Relaxed structures: P-4m2 AlInP2(100) [zincblende (110)] on P42/mnm GeO2(110)

3 cells of AlInP2(100) on 4 of GeO2(110), with [001] along [001]; the film is strained by +3.7% and +1.1% in the plane and −1.1% along its normal. The learned potential PET-MAD placed the film on the substrate, for up to three pairs of terminations. DFT then relaxed up to 6 Å on each side of the interface, with the rest of the substrate held and the rest of the film rigid, and the same atoms of each slab alone.

The strained slab of P-4m2 AlInP2(100) [zincblende (110)] alone (15 Al, 15 In and 30 P atoms), relaxed in r2SCAN+rVV10:
60
Lattice="5.7505 0 0 0 12.4438 0 0 0 32" pbc="T T F"
P 3.436 1.741 6.948
P 3.436 5.889 6.947
P 3.437 10.037 6.948
Al 4.436 3.818 7.581
Al 4.438 7.966 7.582
Al 4.439 12.114 7.581
In 1.931 1.74 9.025
In 1.932 5.887 9.024
In 1.933 10.035 9.024
P 0.422 3.814 9.162
P 0.423 7.962 9.165
P 0.422 12.11 9.164
P 3.507 1.74 11.075
Al 4.789 3.817 11.124
P 3.508 5.89 11.075
Al 4.788 7.964 11.125
P 3.507 10.037 11.075
Al 4.788 12.112 11.124
In 1.926 1.736 13.076
P 0.401 3.813 13.075
In 1.926 5.884 13.076
P 0.401 7.961 13.075
In 1.926 10.032 13.076
P 0.401 12.109 13.075
P 3.534 1.729 15.052
Al 4.806 3.806 15.052
P 3.534 5.877 15.052
Al 4.806 7.954 15.052
P 3.534 10.025 15.052
Al 4.806 12.102 15.052
In 1.926 1.736 17.029
P 0.401 3.813 17.029
In 1.926 5.884 17.029
P 0.401 7.961 17.029
In 1.926 10.032 17.029
P 0.401 12.109 17.029
P 3.534 1.729 19.006
Al 4.806 3.806 19.006
P 3.534 5.877 19.006
Al 4.806 7.954 19.006
P 3.534 10.025 19.006
Al 4.806 12.102 19.006
In 1.912 1.733 20.953
P 0.372 3.808 20.991
In 1.912 5.881 20.953
P 0.372 7.955 20.991
In 1.912 10.029 20.953
P 0.372 12.103 20.991
P 3.514 1.732 22.984
Al 4.782 3.806 23.008
P 3.514 5.88 22.984
Al 4.782 7.954 23.008
P 3.514 10.028 22.984
Al 4.782 12.102 23.008
In 1.505 1.733 24.498
In 1.505 5.881 24.498
In 1.505 10.029 24.498
P 0.223 3.806 25.053
P 0.223 7.954 25.053
P 0.223 12.102 25.053

The interface (15 Al, 48 Ge, 15 In, 96 O and 30 P atoms), relaxed in r2SCAN+rVV10:
204
Lattice="5.7505 0 0 0 12.4438 0 0 0 51.2" pbc="T T F"
O 2.872 0.003 6.825
O 5.748 0.003 6.825
O 2.872 6.225 6.825
O 5.748 6.225 6.825
O 1.437 1.957 7.923
O 4.312 1.957 7.923
O 1.436 4.259 7.914
O 4.311 4.259 7.914
Ge 1.435 6.22 7.9
Ge 4.31 6.22 7.9
O 1.437 8.179 7.923
O 4.312 8.179 7.923
O 1.436 10.481 7.914
O 4.311 10.481 7.914
Ge 1.435 12.442 7.9
Ge 4.31 12.442 7.9
Ge 2.874 3.109 8.21
Ge 5.749 3.109 8.21
Ge 2.874 9.331 8.21
Ge 5.749 9.331 8.21
O 0 6.217 9.265
O 2.876 6.217 9.265
O 0 12.438 9.265
O 2.876 12.438 9.265
O 2.875 3.111 10.007
O 5.75 3.111 10.007
O 2.875 9.333 10.007
O 5.75 9.333 10.007
Ge 0 -0.001 11.137
Ge 2.875 -0.001 11.137
Ge 0 6.221 11.137
Ge 2.875 6.221 11.137
O 1.437 1.223 11.191
O 4.312 1.223 11.191
Ge 1.437 3.11 11.246
Ge 4.313 3.11 11.246
O 1.438 4.997 11.195
O 4.313 4.997 11.195
O 1.437 7.445 11.191
O 4.312 7.445 11.191
Ge 1.437 9.332 11.246
Ge 4.313 9.332 11.246
O 1.438 11.219 11.195
O 4.313 11.219 11.195
O 0 3.111 12.403
O 2.875 3.111 12.403
O 0 9.333 12.403
O 2.875 9.333 12.403
O 0 0 13.093
O 2.875 0 13.093
O 0 6.222 13.093
O 2.875 6.222 13.093
Ge 1.438 0 14.303
Ge 4.313 0 14.303
O 1.438 1.901 14.303
O 4.313 1.901 14.303
Ge 0 3.111 14.303
Ge 2.875 3.111 14.303
O 1.438 4.321 14.303
O 4.313 4.321 14.303
Ge 1.438 6.222 14.303
Ge 4.313 6.222 14.303
O 1.438 8.123 14.303
O 4.313 8.123 14.303
Ge 0 9.333 14.303
Ge 2.875 9.333 14.303
O 1.438 10.543 14.303
O 4.313 10.543 14.303
O 0 0 15.514
O 2.875 0 15.514
O 0 6.222 15.514
O 2.875 6.222 15.514
O 0 3.111 16.204
O 2.875 3.111 16.204
O 0 9.333 16.204
O 2.875 9.333 16.204
Ge 0 0 17.415
Ge 2.875 0 17.415
O 1.438 1.21 17.415
O 4.313 1.21 17.415
Ge 1.438 3.111 17.415
Ge 4.313 3.111 17.415
O 1.438 5.012 17.415
O 4.313 5.012 17.415
Ge 0 6.222 17.415
Ge 2.875 6.222 17.415
O 1.438 7.432 17.415
O 4.313 7.432 17.415
Ge 1.438 9.333 17.415
Ge 4.313 9.333 17.415
O 1.438 11.234 17.415
O 4.313 11.234 17.415
O 0 3.111 18.625
O 2.875 3.111 18.625
O 0 9.333 18.625
O 2.875 9.333 18.625
O 0 0 19.315
O 2.875 0 19.315
O 0 6.222 19.315
O 2.875 6.222 19.315
Ge 1.467 0.008 20.507
Ge 4.287 0.009 20.518
O 1.433 1.887 20.506
O 4.317 1.889 20.529
Ge 0.004 3.117 20.532
Ge 2.87 3.111 20.518
O 1.436 4.311 20.486
O 4.313 4.308 20.511
Ge 1.397 6.209 20.525
Ge 4.352 6.21 20.536
Ge 0.007 9.326 20.542
Ge 2.873 9.341 20.533
O 1.446 10.547 20.544
O 1.453 8.143 20.563
O 4.301 8.149 20.574
O 4.309 10.543 20.56
O 0.005 6.239 21.723
O 2.862 6.231 21.69
O 0.017 12.386 21.687
O 2.87 12.43 21.792
O 0.012 3.113 22.427
O 2.842 3.106 22.372
O 0.022 9.35 22.481
O 2.856 9.38 22.573
Ge 2.872 6.213 23.468
Ge 0.016 12.413 23.451
O 4.391 1.173 23.602
Ge 4.278 3.145 23.586
Ge 1.424 3.125 23.719
O 1.475 5.034 23.75
O 4.266 5.04 23.671
O 4.248 7.43 23.75
Ge 4.347 9.287 23.682
O 1.363 1.167 23.752
O 1.504 7.422 23.842
Ge 1.411 9.306 23.774
O 4.359 11.24 23.836
Ge 2.896 0.078 23.88
O 1.433 11.254 23.898
Ge 0.013 6.175 24.241
O 2.889 2.938 24.753
O 5.673 3.153 24.843
O 5.731 9.344 24.954
O 2.916 9.312 25.078
P 3.436 0.395 26.372
P 3.392 8.78 26.636
In 4.612 2.761 26.703
P 3.2 4.851 26.728
In 4.918 6.614 26.712
In 4.905 10.771 26.715
Al 2.064 0.533 28.394
P 0.768 2.585 28.441
P 0.825 10.913 28.537
P 0.754 6.775 28.641
Al 1.953 8.815 28.559
Al 2.038 4.696 28.658
P 3.359 0.523 30.443
In 4.953 2.546 30.467
In 4.849 6.723 30.547
P 3.391 8.833 30.481
In 4.898 10.918 30.503
P 3.409 4.613 30.591
Al 2.034 0.509 32.481
P 0.763 2.58 32.48
Al 2.034 4.657 32.481
P 0.763 6.728 32.48
Al 2.034 8.805 32.481
P 0.763 10.876 32.48
P 3.38 0.516 34.457
In 4.905 2.587 34.458
P 3.38 4.664 34.457
In 4.905 6.735 34.458
P 3.38 8.812 34.457
In 4.905 10.883 34.458
Al 2.034 0.509 36.434
P 0.763 2.58 36.434
Al 2.034 4.657 36.434
P 0.763 6.728 36.434
Al 2.034 8.805 36.434
P 0.763 10.876 36.434
P 3.38 0.516 38.411
In 4.905 2.587 38.411
P 3.38 4.664 38.411
In 4.905 6.735 38.411
P 3.38 8.812 38.411
In 4.905 10.883 38.411
Al 2.017 0.52 40.362
P 0.735 2.593 40.413
Al 2.017 4.668 40.362
P 0.735 6.741 40.413
Al 2.017 8.816 40.362
P 0.735 10.889 40.413
P 3.402 0.517 42.325
P 3.402 4.665 42.325
P 3.402 8.813 42.325
In 4.913 2.591 42.464
In 4.913 6.739 42.464
In 4.913 10.886 42.464
Al 1.667 0.523 43.907
Al 1.667 4.671 43.907
Al 1.667 8.819 43.907
P 0.664 2.593 44.541
P 0.664 6.741 44.541
P 0.664 10.889 44.541

The strained slab of P-4m2 AlInP2(100) [zincblende (110)] alone (15 Al, 15 In and 30 P atoms), relaxed in r2SCAN+rVV10:
60
Lattice="5.7505 0 0 0 12.4438 0 0 0 32" pbc="T T F"
P 3.201 0.003 6.944
P 3.201 4.151 6.944
P 3.201 8.298 6.945
In 4.489 2.077 7.493
In 4.489 6.224 7.493
In 4.489 10.373 7.493
Al 2.02 0.003 8.988
P 0.744 2.077 9.014
Al 2.02 4.151 8.988
P 0.744 6.225 9.014
Al 2.02 8.299 8.988
P 0.744 10.373 9.014
P 3.345 0.004 11.013
In 4.881 2.077 11.032
P 3.345 4.151 11.012
In 4.881 6.225 11.032
P 3.345 8.299 11.013
In 4.881 10.373 11.032
Al 2.02 0.003 12.995
P 0.749 2.074 12.995
Al 2.02 4.151 12.995
P 0.749 6.222 12.995
Al 2.02 8.299 12.995
P 0.749 10.37 12.995
P 3.366 0.01 14.971
In 4.891 2.081 14.972
P 3.366 4.158 14.971
In 4.891 6.229 14.972
P 3.366 8.306 14.971
In 4.891 10.377 14.972
Al 2.02 0.003 16.948
P 0.749 2.074 16.948
Al 2.02 4.151 16.948
P 0.749 6.222 16.948
Al 2.02 8.299 16.948
P 0.749 10.37 16.948
P 3.366 0.01 18.925
In 4.891 2.081 18.925
P 3.366 4.158 18.925
In 4.891 6.229 18.925
P 3.366 8.306 18.925
In 4.891 10.377 18.925
Al 2.003 0.014 20.876
P 0.721 2.087 20.927
Al 2.003 4.162 20.876
P 0.721 6.235 20.927
Al 2.003 8.31 20.876
P 0.721 10.383 20.927
P 3.388 0.011 22.839
P 3.388 4.159 22.839
P 3.388 8.307 22.839
In 4.898 2.085 22.978
In 4.898 6.233 22.978
In 4.898 10.38 22.978
Al 1.653 0.017 24.422
Al 1.653 4.165 24.422
Al 1.653 8.313 24.422
P 0.65 2.087 25.055
P 0.65 6.235 25.055
P 0.65 10.383 25.055
